Relaxed point defects in BaIn2O4 (P21/c)

Each is one defect in a periodic cell, named by the atoms that it adds and removes. Nearby atoms may have rearranged, and its site needn't be the most stable one. Unless it was free, the lattice is the bulk crystal's, which may come from another functional.

One interstitial Cu atom (Ba16CuIn32O64), relaxed in r2SCAN with the lattice free:
113
Lattice="0.0287 -11.754 -0.0075 -10.4449 -17.6054 0.0468 -5.4427 0.0047 -13.6204" pbc="T T T"
O -9.357 -15.039 -13.445
O -9.358 -9.111 -13.417
In -10.32 -19.019 -12.899
O -6.676 -10.6 -12.885
O -6.745 -4.74 -12.883
Ba -6.614 -13.251 -12.845
Ba -6.594 -7.381 -12.809
O -11.827 -17.266 -12.659
In -10.448 -13.269 -12.747
In -13.424 -24.927 -12.611
O -11.941 -23.142 -12.591
In -13.399 -19.073 -12.566
O -14.504 -26.646 -12.001
O -14.561 -20.783 -12.023
O -14.512 -23.53 -11.485
O -14.436 -17.62 -11.467
O -9.363 -18.779 -11.086
O -9.343 -12.91 -11.055
Ba -8.971 -10.291 -11.063
In -5.525 -10.304 -11.071
In -5.581 -4.427 -11.08
Ba -8.978 -16.158 -11.034
O -11.996 -14.104 -11.01
In -12.975 -21.993 -10.904
O -12.111 -19.99 -10.938
In -12.927 -16.098 -10.938
O -6.719 -14.55 -10.485
O -6.725 -8.683 -10.472
O -6.713 -11.617 -9.97
O -6.768 -5.726 -9.957
In -10.94 -19.063 -9.428
O -11.851 -17.044 -9.352
In -10.961 -13.18 -9.368
In -7.89 -13.234 -9.353
Ba -4.477 -7.366 -9.409
Ba -4.475 -1.496 -9.418
O -11.877 -22.951 -9.33
O -4.068 -9.975 -9.33
In -7.912 -7.365 -9.349
O -4.12 -4.119 -9.314
O -9.397 -20.627 -8.925
O -9.416 -14.732 -8.884
O -9.359 -17.894 -8.339
O -9.361 -11.99 -8.339
O -11.958 -26.115 -7.677
In -10.421 -22.022 -7.743
O -11.961 -20.266 -7.728
In -10.435 -16.162 -7.737
Ba -6.807 -16.153 -7.657
Ba -6.837 -10.293 -7.664
In -13.435 -27.918 -7.551
O -6.734 -7.648 -7.551
In -13.46 -22.049 -7.533
O -6.729 -13.504 -7.541
O -3.976 -12.188 -7.075
O -3.995 -6.306 -7.09
O -11.856 -23.032 -6.498
O -11.879 -17.147 -6.491
In -12.797 -19.083 -6.169
In -12.828 -24.933 -6.084
O -9.145 -15.823 -6.054
O -9.12 -21.714 -6.036
Ba -9.089 -13.188 -5.977
O -3.904 -9.093 -6.023
O -3.887 -3.204 -5.985
Ba -9.042 -19.066 -5.94
In -5.421 -13.204 -5.869
In -5.448 -7.302 -5.885
O -6.522 -17.349 -5.257
O -6.478 -11.444 -5.243
O -6.422 -14.624 -4.709
O -6.461 -8.715 -4.691
O -11.672 -19.403 -4.423
O -11.776 -25.234 -4.313
In -7.981 -16.1 -4.265
In -4.894 -10.172 -4.342
Ba -11.354 -22.064 -4.175
In -7.927 -21.996 -4.23
In -4.9 -16.189 -4.236
O -4.05 -12.295 -4.165
O -4.124 -6.492 -4.207
Ba -11.428 -27.893 -4.142
O -9.135 -23.606 -3.613
O -9.117 -17.727 -3.607
O -9.026 -20.663 -3.073
O -9.19 -14.805 -3.147
In -2.625 -13.542 -2.893
O -3.518 -15.441 -2.841
O -3.623 -9.435 -2.805
In -2.923 -7.405 -2.713
Ba -6.788 -18.984 -2.589
Ba -7.057 -13.246 -2.572
In -10.341 -24.948 -2.521
O -6.46 -16.343 -2.51
In -10.201 -19.053 -2.447
O -6.352 -10.627 -2.428
Cu -4.403 -11.968 -2.348
O -1.434 -11.841 -2.055
O -1.458 -5.927 -2.077
O -1.29 -8.644 -1.581
O -1.191 -2.849 -1.63
In -2.481 -10.274 -0.966
In -2.523 -4.462 -0.987
O -4.072 -17.852 -0.893
Ba -9.366 -22.003 -0.761
O -9.212 -24.641 -0.712
Ba -9.349 -16.086 -0.749
In -5.571 -16.106 -0.655
O -9.188 -18.691 -0.642
O -4.14 -11.818 -0.513
In -5.667 -10.171 -0.49
O -6.523 -20.027 -0.218
O -6.562 -14.211 -0.222

One interstitial H atom (Ba16HIn32O64, charge +1), loosely relaxed in r2SCAN:
113
Lattice="0 -11.6942 0 10.4237 -5.8471 -0.0104 -4.9525 0 13.6042" pbc="T T T"
O 6.5 -15.046 0.249
O 6.495 -9.205 0.249
O 9.188 -16.381 0.727
In 5.514 -13.175 0.706
In 5.534 -7.321 0.701
Ba 9.321 -13.234 0.787
O 9.136 -10.588 0.834
In 2.494 -13.161 0.945
O 4.047 -11.386 0.868
Ba 9.319 -7.366 0.862
In 2.509 -7.301 0.922
O 4.064 -5.541 0.883
O 1.393 -9 1.567
O 1.345 -3.139 1.603
O 1.479 -5.865 2.034
O 1.474 -11.727 2.06
O 6.568 -12.834 2.446
In -0.066 -10.27 2.523
O 6.56 -7.088 2.479
O 3.875 -14.048 2.582
In 2.993 -10.231 2.59
Ba 6.867 -10.213 2.586
O 3.815 -8.205 2.639
In -0.075 -4.473 2.618
Ba 6.895 -4.461 2.565
In 2.984 -4.34 2.608
O 9.213 -14.512 3.184
O 9.154 -8.74 3.248
O -1.242 -11.617 3.579
O -1.052 -5.831 3.922
In 7.938 -13.187 4.107
Ba 1.268 -7.397 4.128
In 4.932 -13.121 4.174
O 4.101 -11.121 4.174
In 4.971 -7.277 4.168
O 4.069 -5.301 4.176
Ba 1.046 -1.488 4.194
O 1.373 -10.019 4.31
In 8.006 -7.331 4.253
O 1.429 -4.099 4.293
O 6.463 -14.643 4.669
O 6.476 -8.784 4.757
O 6.572 -11.934 5.203
O 6.552 -6.057 5.191
H -0.807 -6.817 5.545
In 5.443 -10.233 5.839
In 5.436 -4.367 5.822
O 3.912 -14.311 5.909
Ba -1.329 -10.326 5.934
O 3.874 -8.47 5.883
Ba -1.392 -4.25 6.038
In 2.426 -10.27 6.072
O -1.183 -7.557 6.062
In 2.41 -4.428 6.068
O -1.263 -1.641 6.077
O 1.452 -12.134 6.544
O 1.439 -6.324 6.525
O 4.04 -11.277 7.05
O 4.027 -5.421 7.047
O 6.742 -15.76 7.486
In 3.04 -13.146 7.531
O 6.704 -9.915 7.534
In 3.069 -7.302 7.524
Ba 6.737 -13.101 7.648
Ba 6.779 -7.242 7.635
O 1.596 -9.084 7.712
O 1.56 -3.235 7.678
In 0.027 -13.13 7.776
In 0.11 -7.287 7.876
O -1.08 -11.434 8.381
O -1.079 -5.605 8.361
O -1.007 -8.725 8.843
O -1.021 -2.887 8.848
O 4.092 -13.412 9.284
In -2.556 -10.188 9.318
O 4.089 -7.577 9.296
In -2.557 -4.348 9.349
Ba 4.405 -16.051 9.408
O 1.384 -12.258 9.412
In 0.504 -10.259 9.431
Ba 4.408 -10.207 9.413
O 1.408 -6.376 9.438
In 0.498 -4.388 9.43
O 6.689 -11.796 9.947
O 6.69 -5.934 9.965
O -3.719 -8.864 10.405
O -3.715 -3.029 10.451
In 2.477 -13.184 10.985
Ba -1.453 -13.116 10.995
O 1.607 -9.335 10.995
In 2.489 -7.35 11
Ba -1.467 -7.278 11.008
O 1.597 -3.478 10.997
In 5.534 -13.123 11.05
O -1.107 -10.475 11.097
In 5.536 -7.281 11.065
O -1.095 -4.65 11.093
O 3.991 -5.834 11.528
O 3.997 -11.678 11.557
O 4.083 -14.406 11.999
O 4.09 -8.564 12.054
In 2.967 -4.401 12.642
O 1.404 -12.001 12.689
In 2.973 -10.255 12.682
Ba -3.807 -10.213 12.741
O 1.419 -6.148 12.698
In -0.049 -10.207 12.848
O -3.721 -7.014 12.849
Ba -3.826 -4.348 12.793
In -0.053 -4.36 12.852
O -3.73 -1.169 12.868
O -1.022 -8.334 13.34
O -1.044 -2.5 13.333

One interstitial H atom (Ba16HIn32O64, charge -1), loosely relaxed in r2SCAN:
113
Lattice="0 -11.6942 0 10.4237 -5.8471 -0.0104 -4.9525 0 13.6042" pbc="T T T"
O 3.938 -11.808 0.109
O 6.507 -15.085 0.218
O 6.548 -9.213 0.209
In 5.485 -13.242 0.612
O 9.195 -16.427 0.713
O 9.223 -10.514 0.718
In 5.563 -7.347 0.679
Ba 9.309 -13.184 0.818
Ba 9.28 -7.376 0.807
In 2.477 -13.148 0.931
O 4.108 -5.604 0.91
In 2.514 -7.272 1.003
O 1.268 -8.898 1.582
O 1.315 -3.061 1.633
H 4.448 -10.204 1.838
O 1.472 -5.762 2.016
O 1.568 -11.616 2.068
O 6.452 -12.866 2.426
In -0.087 -10.263 2.513
O 6.475 -7.088 2.505
In -0.086 -4.393 2.541
O 3.79 -14.001 2.627
Ba 6.921 -10.252 2.581
Ba 6.861 -4.437 2.58
In 2.966 -4.309 2.633
In 2.963 -10.044 2.795
O 3.447 -7.897 2.942
O 9.089 -14.555 3.141
O 9.137 -8.68 3.192
O -1.25 -11.619 3.594
O -1.253 -5.776 3.572
In 7.966 -13.188 4.217
In 4.908 -13.091 4.183
Ba 1.014 -7.303 4.151
In 4.912 -7.216 4.234
O 4.095 -5.151 4.225
Ba 1.045 -1.46 4.17
In 7.98 -7.343 4.266
O 1.339 -4.105 4.332
O 3.899 -11.168 4.438
O 1.296 -9.939 4.364
O 6.429 -14.616 4.687
O 6.414 -8.784 4.717
O 6.538 -11.881 5.165
O 6.549 -6.048 5.219
O 3.901 -14.289 5.946
Ba -1.306 -10.249 5.924
In 5.432 -10.213 5.888
Ba -1.335 -4.414 5.923
In 5.446 -4.337 5.861
O 3.92 -8.472 5.992
O -1.29 -7.58 6.036
In 2.446 -10.288 6.081
In 2.444 -4.399 6.055
O -1.277 -1.764 6.076
O 1.447 -12.15 6.535
O 1.461 -6.288 6.506
O 4.035 -5.41 7.064
O 4.047 -11.256 7.166
O 6.729 -15.754 7.533
O 6.768 -9.93 7.533
In 3.046 -13.12 7.573
Ba 6.801 -13.093 7.606
In 3.037 -7.274 7.562
Ba 6.803 -7.271 7.638
O 1.564 -9.083 7.677
In 0.02 -7.298 7.707
O 1.586 -3.237 7.687
In 0.023 -13.163 7.752
O -1.053 -11.432 8.326
O -1.024 -5.563 8.318
O -1.007 -8.704 8.831
O -0.958 -2.856 8.945
O 4.135 -13.44 9.304
In -2.509 -10.193 9.324
O 4.145 -7.57 9.281
In -2.482 -4.347 9.348
Ba 4.474 -16.046 9.401
O 1.434 -12.261 9.387
In 0.544 -10.248 9.368
Ba 4.507 -10.184 9.427
O 1.445 -6.431 9.356
In 0.568 -4.412 9.397
O 6.784 -11.823 9.941
O 6.772 -5.962 9.975
O -3.675 -8.903 10.467
O -3.651 -3.029 10.457
In 2.55 -13.183 10.965
O -1.02 -10.434 11.016
O 1.636 -9.343 10.965
In 2.517 -7.354 10.952
Ba -1.398 -7.329 11.019
O 1.696 -3.503 10.953
Ba -1.401 -13.093 11.112
In 5.608 -13.125 11.072
In 5.567 -7.274 11.053
O -1.001 -4.732 11.051
O 4.089 -11.664 11.51
O 4.002 -5.83 11.494
O 4.136 -14.378 12.039
O 4.099 -8.55 11.991
In 3.025 -10.26 12.623
In 3.018 -4.383 12.62
O 1.568 -12.038 12.677
O 1.454 -6.189 12.678
Ba -3.677 -10.208 12.835
In 0.009 -10.214 12.807
Ba -3.734 -4.319 12.814
O -3.645 -6.978 12.86
In -0.03 -4.458 12.852
O -3.816 -1.184 12.898
O -1.023 -8.372 13.403
O -1.151 -2.766 13.385

One interstitial Cl atom (Ba16ClIn32O64, charge -1), loosely relaxed in r2SCAN:
113
Lattice="0 -11.6942 0 10.4237 -5.8471 -0.0104 -4.9525 0 13.6042" pbc="T T T"
O 6.481 -15.081 0.192
O 6.619 -9.182 0.172
In 5.459 -13.242 0.609
O 9.156 -16.435 0.679
O 9.299 -10.481 0.729
In 5.594 -7.373 0.661
Ba 9.274 -13.16 0.811
Ba 9.27 -7.381 0.789
In 2.47 -13.107 0.905
O 4.148 -5.646 0.929
In 2.534 -7.298 1.017
O 1.373 -3.04 1.647
O 1.228 -8.883 1.651
Cl 4.608 -10.54 1.831
O 1.535 -5.751 2.016
O 1.519 -11.597 2.099
O 6.543 -12.892 2.384
In -0.19 -10.268 2.468
O 6.483 -7.106 2.507
O 3.855 -13.949 2.569
Ba 7.234 -10.21 2.607
In 0.002 -4.373 2.563
Ba 6.804 -4.416 2.574
In 3.032 -4.283 2.591
O 3.416 -7.946 2.991
O 9.064 -14.539 3.119
In 2.665 -9.961 3.075
O -1.168 -2.772 3.238
O -1.301 -11.586 3.596
O -1.172 -5.767 3.607
In 4.91 -13.037 4.15
In 7.958 -13.166 4.191
Ba 1.058 -13.134 4.198
Ba 0.978 -7.257 4.176
In 4.929 -7.222 4.22
O 4.154 -5.143 4.172
In 7.991 -7.332 4.274
O 1.401 -4.089 4.319
O 3.745 -11.175 4.545
O 1.126 -9.901 4.551
O 6.421 -14.584 4.688
O 6.428 -8.775 4.726
O 6.499 -11.842 5.099
O 6.553 -6.043 5.23
In 5.45 -4.322 5.846
O 3.901 -14.285 5.934
Ba -1.346 -10.226 5.922
In 5.406 -10.195 5.883
O 3.908 -8.476 6.003
O -1.314 -7.545 6.024
Ba -1.32 -4.393 5.96
In 2.454 -4.386 6.06
O -1.266 -1.745 6.075
In 2.422 -10.295 6.194
O 1.453 -6.27 6.52
O 1.459 -12.166 6.581
O 4.04 -5.409 7.043
O 4.075 -11.269 7.211
O 6.7 -15.727 7.539
O 6.773 -9.945 7.521
In 3.064 -13.14 7.581
Ba 6.787 -13.067 7.587
In 3.034 -7.259 7.568
Ba 6.798 -7.277 7.631
O 1.569 -9.064 7.735
In 0.011 -7.303 7.7
O 1.598 -3.244 7.691
In 0.023 -13.158 7.763
O -1.069 -11.436 8.315
O -1.037 -5.588 8.326
O -1.028 -8.705 8.802
O -0.961 -2.902 8.878
O 4.137 -13.443 9.319
In -2.52 -10.189 9.311
O 4.155 -7.567 9.271
In -2.488 -4.362 9.347
Ba 4.472 -16.047 9.399
O 1.404 -12.268 9.42
In 0.526 -10.25 9.37
O 1.447 -6.439 9.35
In 0.571 -4.427 9.39
Ba 4.515 -10.18 9.452
O 6.785 -11.836 9.95
O 6.773 -5.965 9.967
O -3.677 -8.921 10.488
O -3.643 -3.026 10.453
In 2.515 -7.367 10.948
O 1.703 -3.498 10.927
In 2.553 -13.18 10.972
O -1.019 -10.409 10.974
O 1.64 -9.359 10.963
Ba -1.392 -7.339 11.007
In 5.564 -7.267 11.047
O -0.996 -4.733 11.034
Ba -1.406 -13.133 11.06
In 5.616 -13.137 11.086
O 4.109 -11.673 11.526
O 3.986 -5.834 11.478
O 4.13 -14.377 12.046
O 4.114 -8.559 11.964
In 3.069 -10.263 12.633
In 2.993 -4.382 12.589
O 1.609 -12.023 12.714
In 0.058 -10.236 12.744
O 1.444 -6.19 12.655
Ba -3.634 -10.21 12.842
Ba -3.697 -4.321 12.823
O -3.634 -7.004 12.882
In -0.046 -4.484 12.853
O -3.884 -1.18 12.922
O -1.083 -11.952 13.367
O -1.007 -8.391 13.393
O -1.218 -2.851 13.403

One interstitial Cl atom (Ba16ClIn32O64, charge +1), loosely relaxed in r2SCAN:
113
Lattice="0 -11.6942 0 10.4237 -5.8471 -0.0104 -4.9525 0 13.6042" pbc="T T T"
Cl 10.42 -17.51 -0.004
O 6.525 -15.053 0.226
O 6.534 -9.174 0.283
In 5.547 -13.182 0.715
In 5.438 -7.309 0.748
O 9.012 -16.455 0.759
Ba 9.284 -13.225 0.848
O 9.167 -10.508 0.76
O 4.135 -11.363 0.891
O 4.022 -5.526 0.896
In 2.481 -7.293 0.977
In 2.549 -13.141 1.071
Ba 8.715 -7.719 1.085
O 1.381 -9.049 1.539
O 1.361 -3.138 1.601
O 1.468 -5.881 2.078
O 1.669 -11.75 2.32
O 6.591 -12.957 2.478
O 6.525 -7.067 2.498
O 3.893 -14.088 2.629
In 0.011 -10.337 2.585
In 3.048 -10.172 2.637
O 3.849 -8.167 2.583
In -0.062 -4.464 2.562
In 2.978 -4.363 2.632
Ba 6.876 -4.438 2.586
Ba 6.813 -10.377 2.652
O 9.172 -14.633 3.167
O 9.116 -8.846 3.38
O -1.206 -11.717 3.555
O -1.213 -5.854 3.58
In 4.971 -13.128 4.191
O 4.195 -11.094 4.166
Ba 1.045 -7.334 4.224
In 4.942 -7.278 4.199
O 4.099 -5.282 4.186
In 8.031 -13.252 4.259
O 1.391 -9.923 4.339
In 7.994 -7.365 4.345
O 1.392 -4.179 4.313
Ba 1.007 -1.575 4.263
O 6.462 -14.651 4.707
O 6.433 -8.798 4.712
O 6.606 -11.924 5.221
O 6.558 -6.077 5.231
In 5.449 -4.374 5.83
O 3.893 -14.3 5.91
Ba -1.312 -10.293 5.922
In 5.46 -10.23 5.852
O 3.88 -8.447 5.889
Ba -1.354 -4.446 5.933
In 2.427 -10.234 6.083
O -1.226 -7.632 6.064
In 2.44 -4.406 6.075
O -1.269 -1.755 6.121
O 1.439 -12.105 6.546
O 1.453 -6.264 6.561
O 4.03 -11.254 7.04
O 4.046 -5.413 7.053
O 6.752 -15.764 7.479
In 3.044 -13.112 7.527
O 6.711 -9.89 7.539
In 3.057 -7.282 7.524
Ba 6.838 -13.074 7.669
O 1.602 -9.069 7.715
Ba 6.793 -7.229 7.677
O 1.59 -3.218 7.688
In 0.035 -13.144 7.768
In 0.024 -7.291 7.75
O -1.071 -11.441 8.368
O -1.118 -5.594 8.381
O -0.951 -8.72 8.893
O -0.976 -2.868 8.892
Ba 4.48 -15.947 9.339
O 4.099 -13.342 9.285
In -2.51 -10.157 9.251
O 4.099 -7.596 9.264
In -2.545 -4.269 9.343
O 1.393 -12.235 9.409
In 0.541 -10.241 9.404
Ba 4.444 -10.185 9.378
O 1.3 -6.424 9.429
In 0.516 -4.392 9.407
O 6.701 -11.67 10.023
O 6.694 -5.809 10.04
O -3.631 -8.682 10.229
O -3.687 -2.89 10.438
Ba -1.323 -7.136 10.946
In 2.508 -13.155 10.967
Ba -1.393 -13.084 11.015
In 5.549 -13.061 11.04
O 1.638 -9.355 11.019
In 2.44 -7.35 10.962
In 5.479 -7.182 11.027
O 1.592 -3.429 10.964
O -1.035 -10.456 11.101
O -1.107 -4.562 11.123
O 3.817 -5.771 11.282
O 4.022 -11.639 11.523
O 4.118 -14.381 11.998
O 4.105 -8.473 12.065
Ba -3.222 -9.822 12.525
In 2.926 -4.377 12.521
In 3.008 -10.23 12.627
O 1.466 -11.996 12.707
O 1.347 -6.155 12.706
O -3.678 -7.019 12.841
Ba -3.8 -4.301 12.754
O -3.539 -1.05 12.842
In 0.052 -10.213 12.851
In -0.071 -4.339 12.889
O -1.046 -8.347 13.316
O -1.048 -2.468 13.373

One interstitial Cl atom (Ba16ClIn32O64, atomic moments summing to 0.9 μB), loosely relaxed in r2SCAN:
113
Lattice="0 -11.6942 0 10.4237 -5.8471 -0.0104 -4.9525 0 13.6042" pbc="T T T"
O 6.571 -9.185 0.203
O 6.529 -15.177 0.27
O 9.202 -16.433 0.702
In 5.64 -13.324 0.687
O 9.275 -10.501 0.736
In 5.58 -7.319 0.687
Ba 9.252 -7.386 0.806
Ba 9.341 -13.183 0.867
In 2.475 -13.123 0.913
O 4.101 -5.562 0.894
In 2.53 -7.304 0.977
Cl 4.559 -11.032 1.609
O 1.291 -8.919 1.65
O 1.441 -3.123 1.599
O 1.554 -11.647 2.133
O 1.531 -5.821 2.054
O 6.674 -12.93 2.426
In -0.13 -10.291 2.503
O 6.538 -7.097 2.494
O 3.896 -13.994 2.595
Ba 7.141 -10.212 2.611
In 0.011 -4.393 2.555
Ba 6.878 -4.447 2.645
In 3.047 -4.324 2.613
O 3.638 -8.069 2.816
In 2.757 -9.995 2.99
O 9.138 -14.564 3.187
O 9.25 -8.652 3.2
O -1.246 -11.617 3.622
O -1.173 -5.762 3.598
In 7.999 -13.175 4.221
In 4.925 -13.084 4.201
Ba 1.017 -7.28 4.199
In 4.968 -7.244 4.218
O 4.168 -5.207 4.174
Ba 1.071 -1.475 4.216
In 8.029 -7.353 4.291
O 1.426 -4.109 4.313
O 3.852 -11.135 4.472
O 1.215 -9.914 4.49
O 6.444 -14.596 4.727
O 6.456 -8.786 4.724
O 6.518 -11.864 5.121
O 6.588 -6.056 5.232
In 5.458 -4.351 5.848
O 3.894 -14.289 5.94
Ba -1.319 -10.209 5.93
In 5.435 -10.201 5.884
O 3.912 -8.462 5.959
O -1.283 -7.523 6.044
Ba -1.315 -4.429 5.963
In 2.444 -4.38 6.082
O -1.231 -1.793 6.074
In 2.45 -10.289 6.153
O 1.457 -6.26 6.541
O 1.464 -12.147 6.573
O 4.039 -5.408 7.043
O 4.076 -11.269 7.183
O 6.69 -15.738 7.541
O 6.77 -9.928 7.52
In 3.05 -7.265 7.548
In 3.055 -13.131 7.582
Ba 6.795 -13.08 7.61
O 1.592 -9.065 7.717
In 0.022 -7.276 7.726
Ba 6.835 -7.258 7.652
O 1.587 -3.239 7.716
In 0.024 -13.16 7.763
O -1.094 -11.446 8.29
O -1.061 -5.581 8.38
O -1.028 -8.695 8.779
O -0.976 -2.876 8.918
O 4.086 -13.443 9.339
In -2.531 -10.176 9.302
In 0.524 -10.24 9.319
O 4.123 -7.556 9.282
In -2.523 -4.337 9.349
Ba 4.465 -16.048 9.387
O 1.383 -12.261 9.415
Ba 4.469 -10.175 9.448
O 1.413 -6.412 9.387
In 0.534 -4.407 9.425
O 6.718 -11.787 9.973
O 6.75 -5.931 9.999
O -3.698 -8.865 10.435
O -3.671 -3.002 10.439
O -1.008 -10.399 10.891
In 2.495 -13.186 10.984
Ba -1.39 -13.069 11.044
O 1.603 -9.351 10.978
Ba -1.445 -7.293 10.977
In 2.495 -7.349 10.96
O 1.601 -3.487 11.017
In 5.556 -13.124 11.075
In 5.55 -7.267 11.052
O -1.093 -4.677 11.106
O 4.017 -11.675 11.539
O 3.998 -5.821 11.492
O 4.08 -8.556 11.975
O 4.083 -14.371 12.059
In 0.059 -10.104 12.626
In 2.996 -4.404 12.618
O 1.431 -12.021 12.713
In 3.035 -10.254 12.666
O 1.439 -6.178 12.658
Ba -3.824 -10.185 12.792
In -0.039 -4.413 12.845
Ba -3.751 -4.334 12.776
O -3.688 -7.016 12.878
O -3.88 -1.253 12.93
O -1.547 -11.469 13.292
O -0.981 -8.327 13.363
O -0.999 -2.545 13.386

One interstitial B atom (BBa16In32O64, charge +3), loosely relaxed in r2SCAN:
113
Lattice="0 -11.6942 0 10.4237 -5.8471 -0.0104 -4.9525 0 13.6042" pbc="T T T"
O 6.654 -15.119 0.259
O 6.47 -9.205 0.277
O 9.809 -16.83 0.527
B 0.49 -11.822 0.601
In 5.648 -13.212 0.703
O 9.151 -10.454 0.729
Ba 9.271 -13.103 0.776
In 5.404 -7.329 0.782
O 3.944 -11.393 0.931
Ba 8.715 -7.66 0.895
In 2.454 -7.296 0.949
O 4.022 -5.521 0.871
In 2.69 -13.267 1.091
O 1.447 -3.196 1.548
O 1.459 -9.111 1.566
O 1.161 -11.903 1.809
O 1.422 -5.911 2.075
O 6.536 -12.903 2.505
O 6.561 -7.063 2.485
In -0.07 -4.42 2.544
In 3.091 -10.102 2.608
O 3.891 -8.118 2.561
In 2.969 -4.41 2.64
O 3.885 -14.1 2.674
Ba 6.856 -10.313 2.667
In -0.057 -10.193 2.652
Ba 6.762 -4.423 2.671
O 9.076 -14.513 2.979
O 9.161 -8.71 3.234
O -1.293 -11.57 3.56
O -1.23 -5.776 3.606
O 4.102 -11.117 4.147
In 8.02 -13.206 4.247
In 4.963 -13.112 4.228
O 1.449 -10.048 4.207
Ba 1.039 -7.324 4.234
In 4.958 -7.271 4.219
O 4.127 -5.276 4.168
Ba 0.98 -1.515 4.193
In 8 -7.331 4.291
O 1.389 -4.138 4.294
O 6.455 -8.783 4.738
O 6.478 -14.624 4.759
O 6.581 -11.894 5.225
O 6.562 -6.064 5.24
O 3.851 -8.461 5.848
O 3.899 -14.303 5.912
In 5.463 -10.204 5.88
In 5.437 -4.364 5.857
Ba -1.393 -10.302 6.004
In 2.432 -10.259 6.045
O -1.199 -7.661 6.004
Ba -1.359 -4.409 5.961
O -1.215 -1.738 6.043
In 2.418 -4.39 6.072
O 1.449 -12.117 6.515
O 1.439 -6.256 6.546
O 4.038 -11.258 7.038
O 4.02 -5.416 7.036
O 6.724 -15.802 7.53
In 3.049 -13.118 7.516
In 3.046 -7.289 7.51
O 6.69 -9.857 7.587
In 0.041 -13.161 7.734
Ba 6.837 -13.077 7.667
O 1.598 -9.081 7.664
In 0.016 -7.301 7.723
Ba 6.806 -7.214 7.687
O 1.592 -3.217 7.697
O -1.104 -11.494 8.398
O -1.142 -5.632 8.377
O -0.952 -8.757 8.846
O -0.975 -2.895 8.856
O 4.135 -7.565 9.245
Ba 4.46 -16.007 9.343
O 4.076 -13.386 9.293
In -2.515 -10.17 9.3
O 1.361 -12.259 9.413
In 0.537 -10.255 9.38
Ba 4.419 -10.178 9.39
O 1.34 -6.428 9.406
In 0.513 -4.416 9.395
In -2.54 -4.271 9.369
O 6.661 -11.632 10.049
O 6.713 -17.498 10.163
O -3.633 -8.668 10.221
O -3.584 -2.86 10.566
In 2.497 -13.211 10.934
In 2.459 -7.373 10.929
Ba -1.344 -7.206 10.941
Ba -1.308 -13.086 10.962
In 5.526 -13.067 11.006
O 1.615 -9.358 10.984
O 1.619 -3.485 10.986
O -1.103 -10.445 11.125
In 5.494 -7.217 11.061
O -1.05 -4.613 11.105
O 3.9 -5.842 11.4
O 3.955 -11.709 11.55
O 4.171 -14.451 12.025
O 4.089 -8.556 11.987
Ba -3.495 -9.844 12.497
In 2.995 -4.418 12.526
In 2.929 -10.251 12.599
O 1.394 -11.987 12.712
Ba -3.814 -4.371 12.745
O -3.745 -7.046 12.849
O 1.437 -6.173 12.773
In -0.055 -10.215 12.881
In 0.005 -4.381 12.861
O -3.969 -0.897 13.169
O -1.095 -8.354 13.323
O -0.933 -2.462 13.333

One interstitial B atom (BBa16In32O64, charge +1), loosely relaxed in r2SCAN:
113
Lattice="0 -11.6942 0 10.4237 -5.8471 -0.0104 -4.9525 0 13.6042" pbc="T T T"
O 6.505 -9.218 0.16
O 6.478 -15.16 0.295
In 5.49 -7.377 0.522
O 9.291 -16.34 0.716
In 5.478 -13.285 0.737
O 9.211 -10.544 0.699
Ba 9.236 -13.218 0.812
In 2.458 -7.213 0.834
O 4.091 -5.638 0.815
In 2.491 -13.128 0.92
O 4.037 -11.447 0.877
Ba 9.345 -7.329 0.858
O 1.34 -3.103 1.569
O 1.597 -8.928 1.737
O 1.459 -11.706 2.069
O 1.565 -5.824 2.097
Ba 7.03 -10.52 2.407
O 4.58 -8.754 2.39
O 3.846 -13.953 2.535
O 6.577 -13.046 2.467
O 6.424 -7.246 2.477
In -0.063 -4.405 2.524
In -0.039 -10.266 2.56
In 3.047 -10.299 2.636
In 2.959 -4.25 2.607
Ba 6.839 -4.461 2.68
B 5.605 -8.198 3.126
O 9.166 -14.573 3.162
O 9.069 -8.732 3.214
O -1.179 -5.837 3.526
O -1.301 -11.635 3.571
In 4.946 -13.157 4.19
In 8.03 -13.204 4.243
Ba 0.982 -7.369 4.182
O 4.174 -4.702 4.227
Ba 1.004 -1.458 4.216
O 4.003 -11.203 4.276
O 6.191 -8.773 4.27
In 7.968 -7.347 4.33
O 1.316 -4.085 4.315
O 1.37 -10.006 4.374
O 6.521 -14.581 4.761
In 4.355 -6.852 4.829
O 6.603 -11.831 5.089
O 6.504 -6.092 5.257
In 5.446 -10.232 5.801
In 5.523 -15.951 5.925
Ba -1.213 -4.466 5.929
O 3.957 -14.278 6.022
Ba -1.289 -10.268 5.978
O -1.262 -7.604 6.048
In 2.465 -4.379 6.019
In 2.469 -10.299 6.126
O -1.292 -1.791 6.079
O 4.016 -8.67 6.39
O 1.451 -6.28 6.518
O 1.426 -12.144 6.569
O 4.08 -5.567 6.909
O 4.101 -11.383 7.078
O 6.848 -9.889 7.358
O 6.728 -15.724 7.589
In 3.02 -13.153 7.593
Ba 6.749 -13.051 7.574
O 1.505 -9.106 7.695
In -0.006 -7.329 7.722
In 2.935 -7.295 7.692
Ba 6.763 -7.246 7.712
O 1.599 -3.283 7.682
In -0.002 -13.157 7.762
O -1.111 -11.459 8.37
O -1.069 -5.629 8.373
O -0.995 -8.738 8.885
O -0.966 -2.909 8.878
O 4.04 -13.496 9.345
Ba 4.41 -10.138 9.328
In -2.543 -4.337 9.27
Ba 4.432 -16.08 9.372
O 1.353 -12.29 9.418
In 0.52 -10.268 9.418
In -2.529 -10.168 9.366
O 4.126 -7.503 9.357
O 1.463 -6.409 9.359
In 0.528 -4.425 9.396
O 6.651 -11.746 9.901
O 6.712 -5.891 10.006
O -3.7 -2.969 10.333
O -3.707 -8.839 10.456
O 1.713 -9.336 10.908
Ba -1.476 -7.266 10.944
In 2.45 -13.197 10.997
Ba -1.414 -13.132 10.982
In 5.492 -13.101 11.009
In 2.522 -7.325 10.995
O 1.532 -3.505 11.048
O -1.042 -10.508 11.092
In 5.558 -7.242 11.074
O -1.134 -4.675 11.064
O 3.959 -11.643 11.446
O 4.017 -5.78 11.537
O 4.046 -14.361 12.037
O 4.139 -8.512 12.066
In 2.996 -10.218 12.58
O 1.445 -6.188 12.634
In 3 -4.383 12.67
Ba -3.817 -4.299 12.696
O 1.42 -12.055 12.758
Ba -3.783 -10.155 12.773
In -0.034 -4.378 12.776
In -0.067 -10.275 12.886
O -3.826 -6.972 12.855
O -3.707 -1.125 12.858
O -1.13 -8.39 13.278
O -1.072 -2.564 13.317
